Relaxed structures from a DFT study of atomic Cl adsorbed on Si-terminated TaSi2(10-12)

They can include metastable forms and reference structures, such as a clean host or a free molecule. Learned potentials proposed many of the starting structures, and made any amorphous part.

A slab (ClSi60Ta27), relaxed in rev-vdW-DF2 with the first 45 atoms held:
88
Lattice="14.3049 0 0 -4.6427 10.6756 0 0 0 22.5" pbc="T T F"
Si 10.787 1.638 6
Si 6.519 2.264 6.038
Si -0.298 5.197 6
Si 9.74 5.822 6.038
Si 2.923 8.755 6
Si -1.344 9.381 6.038
Si 13.721 0.529 6.488
Si 2.636 4.087 6.488
Si 5.857 7.646 6.488
Ta 8.317 0.564 6.88
Si 4.068 1.101 6.86
Ta 11.538 4.123 6.88
Si 7.289 4.66 6.86
Ta 0.454 7.681 6.88
Si 10.509 8.218 6.86
Ta 0.257 3.004 7.31
Ta 3.478 6.563 7.31
Ta 6.698 10.121 7.31
Ta 1.67 0.107 7.74
Ta 4.891 3.665 7.74
Ta 8.112 7.224 7.74
Si 9.069 3.049 7.759
Si -2.015 6.607 7.759
Si 1.205 10.166 7.759
Si 12.182 1.921 8.132
Si 1.098 5.48 8.132
Si 4.319 9.038 8.132
Si 6.761 2.045 8.581
Si 2.493 2.671 8.62
Si 9.981 5.604 8.581
Si 5.714 6.229 8.62
Si -1.103 9.162 8.581
Si 8.935 9.788 8.62
Si 9.695 0.936 9.069
Si -1.389 4.494 9.069
Si 1.831 8.053 9.069
Si 0.042 1.508 9.442
Si 3.263 5.067 9.442
Si 6.483 8.625 9.442
Ta 4.291 0.971 9.461
Ta 7.512 4.53 9.461
Ta 10.733 8.088 9.461
Ta 10.536 3.411 9.891
Ta -0.548 6.97 9.891
Ta 2.672 10.528 9.891
Ta 11.946 0.511 10.301
Si 5.048 3.443 10.306
Ta 0.865 4.073 10.304
Si 8.26 6.996 10.306
Ta 4.083 7.63 10.299
Si -2.819 10.564 10.305
Si 8.176 2.327 10.696
Si 11.403 5.878 10.704
Si 0.31 9.449 10.704
Si 12.779 3.07 11.179
Si 1.693 6.632 11.153
Si 9.151 9.585 11.231
Si 4.914 10.19 11.168
Si 2.701 2.466 11.258
Si 5.923 6.018 11.256
Si 5.65 1.364 11.701
Si 8.859 4.919 11.717
Si -2.206 8.491 11.723
Ta 0.294 1.407 12.02
Ta 3.513 4.964 12.017
Ta 6.734 8.521 12.022
Si 10.395 1.903 12.205
Si -0.672 5.48 12.217
Si 2.522 9.036 12.188
Ta 3.316 0.242 12.374
Ta 6.537 3.789 12.385
Ta 9.729 7.367 12.384
Ta 7.904 0.897 12.829
Ta 11.117 4.414 12.82
Si 12.227 0.235 12.947
Si 4.348 7.385 12.935
Ta 0.067 8.028 12.867
Si 1.129 3.817 12.953
Si 4.16 2.663 13.233
Si 7.367 6.222 13.242
Si -3.77 9.806 13.245
Si 1.761 6.228 13.545
Si -2.34 6.747 13.521
Si 12.728 2.585 13.581
Si 8.854 3.297 13.615
Si 4.903 9.76 13.574
Si 0.994 10.468 13.618
Cl -1.205 7.728 15.137

A slab (ClSi60Ta27), relaxed in rev-vdW-DF2 with the first 45 atoms held:
88
Lattice="14.3049 0 0 -4.6427 10.6756 0 0 0 22.5" pbc="T T F"
Si 10.787 1.638 6
Si 6.519 2.264 6.038
Si -0.298 5.197 6
Si 9.74 5.822 6.038
Si 2.923 8.755 6
Si -1.344 9.381 6.038
Si 13.721 0.529 6.488
Si 2.636 4.087 6.488
Si 5.857 7.646 6.488
Ta 8.317 0.564 6.88
Si 4.068 1.101 6.86
Ta 11.538 4.123 6.88
Si 7.289 4.66 6.86
Ta 0.454 7.681 6.88
Si 10.509 8.218 6.86
Ta 0.257 3.004 7.31
Ta 3.478 6.563 7.31
Ta 6.698 10.121 7.31
Ta 1.67 0.107 7.74
Ta 4.891 3.665 7.74
Ta 8.112 7.224 7.74
Si 9.069 3.049 7.759
Si -2.015 6.607 7.759
Si 1.205 10.166 7.759
Si 12.182 1.921 8.132
Si 1.098 5.48 8.132
Si 4.319 9.038 8.132
Si 6.761 2.045 8.581
Si 2.493 2.671 8.62
Si 9.981 5.604 8.581
Si 5.714 6.229 8.62
Si -1.103 9.162 8.581
Si 8.935 9.788 8.62
Si 9.695 0.936 9.069
Si -1.389 4.494 9.069
Si 1.831 8.053 9.069
Si 0.042 1.508 9.442
Si 3.263 5.067 9.442
Si 6.483 8.625 9.442
Ta 4.291 0.971 9.461
Ta 7.512 4.53 9.461
Ta 10.733 8.088 9.461
Ta 10.536 3.411 9.891
Ta -0.548 6.97 9.891
Ta 2.672 10.528 9.891
Ta 11.948 0.516 10.297
Si 5.048 3.441 10.321
Ta 0.866 4.075 10.301
Si 8.282 7.007 10.322
Ta 4.089 7.636 10.296
Si -2.816 10.562 10.308
Si 8.181 2.325 10.691
Si 11.406 5.881 10.695
Si 0.316 9.444 10.692
Si 2.703 2.457 11.24
Si 12.783 3.089 11.172
Si 1.688 6.65 11.175
Si 4.903 10.21 11.168
Si 5.889 5.999 11.277
Si 9.148 9.578 11.255
Si 5.649 1.37 11.711
Si -2.204 8.486 11.709
Si 8.868 4.891 11.756
Ta 0.291 1.408 12.021
Ta 3.488 4.969 12.018
Ta 6.709 8.562 12.006
Si 10.429 1.91 12.171
Si -0.673 5.486 12.206
Si 2.527 9.048 12.211
Ta 3.328 0.236 12.378
Ta 6.547 3.773 12.417
Ta 9.801 7.349 12.388
Ta 7.914 0.913 12.836
Ta 11.145 4.473 12.843
Ta 0.052 8.04 12.84
Si 12.222 0.267 12.945
Si 1.126 3.826 12.945
Si 4.299 7.395 12.933
Si 7.454 6.381 13.136
Si 4.108 2.672 13.243
Si -3.71 9.788 13.24
Si 12.771 2.637 13.576
Si 8.956 3.207 13.612
Si 1.661 6.196 13.579
Si -2.199 6.874 13.615
Si 4.899 9.763 13.579
Si 1.004 10.442 13.621
Cl 6.616 5.118 14.743

A slab (ClSi60Ta27), relaxed in rev-vdW-DF2 with the first 45 atoms held:
88
Lattice="14.3049 0 0 -4.6427 10.6756 0 0 0 22.5" pbc="T T F"
Si 10.787 1.638 6
Si 6.519 2.264 6.038
Si -0.298 5.197 6
Si 9.74 5.822 6.038
Si 2.923 8.755 6
Si -1.344 9.381 6.038
Si 13.721 0.529 6.488
Si 2.636 4.087 6.488
Si 5.857 7.646 6.488
Ta 8.317 0.564 6.88
Si 4.068 1.101 6.86
Ta 11.538 4.123 6.88
Si 7.289 4.66 6.86
Ta 0.454 7.681 6.88
Si 10.509 8.218 6.86
Ta 0.257 3.004 7.31
Ta 3.478 6.563 7.31
Ta 6.698 10.121 7.31
Ta 1.67 0.107 7.74
Ta 4.891 3.665 7.74
Ta 8.112 7.224 7.74
Si 9.069 3.049 7.759
Si -2.015 6.607 7.759
Si 1.205 10.166 7.759
Si 12.182 1.921 8.132
Si 1.098 5.48 8.132
Si 4.319 9.038 8.132
Si 6.761 2.045 8.581
Si 2.493 2.671 8.62
Si 9.981 5.604 8.581
Si 5.714 6.229 8.62
Si -1.103 9.162 8.581
Si 8.935 9.788 8.62
Si 9.695 0.936 9.069
Si -1.389 4.494 9.069
Si 1.831 8.053 9.069
Si 0.042 1.508 9.442
Si 3.263 5.067 9.442
Si 6.483 8.625 9.442
Ta 4.291 0.971 9.461
Ta 7.512 4.53 9.461
Ta 10.733 8.088 9.461
Ta 10.536 3.411 9.891
Ta -0.548 6.97 9.891
Ta 2.672 10.528 9.891
Ta 11.951 0.513 10.296
Si 5.046 3.441 10.315
Ta 0.865 4.075 10.302
Si 8.268 7 10.315
Ta 4.087 7.639 10.297
Si -2.814 10.56 10.315
Si 8.172 2.331 10.698
Si 11.4 5.883 10.698
Si 0.32 9.439 10.697
Si 12.778 3.083 11.173
Si 1.693 6.647 11.17
Si 4.918 10.197 11.165
Si 2.696 2.46 11.265
Si 5.912 6.02 11.273
Si 9.136 9.577 11.267
Si 5.659 1.359 11.719
Si 8.868 4.912 11.72
Si -2.215 8.476 11.712
Ta 0.284 1.41 12.028
Ta 3.505 4.972 12.023
Ta 6.722 8.529 12.022
Si 10.398 1.927 12.202
Si -0.679 5.485 12.216
Si 2.533 9.028 12.216
Ta 3.331 0.229 12.39
Ta 6.546 3.787 12.39
Ta 9.765 7.346 12.389
Ta 7.946 0.9 12.81
Ta 11.132 4.474 12.839
Ta 0.048 8.037 12.84
Si 12.169 0.284 12.934
Si 1.122 3.841 12.941
Si 4.354 7.446 12.921
Si 4.162 2.674 13.231
Si 7.388 6.221 13.24
Si -3.705 9.787 13.236
Si 12.774 2.661 13.578
Si 8.872 3.292 13.625
Si 1.727 6.249 13.577
Si -2.219 6.875 13.623
Si 1.022 10.43 13.623
Si 5.039 9.849 13.754
Cl 5.461 9.427 15.787
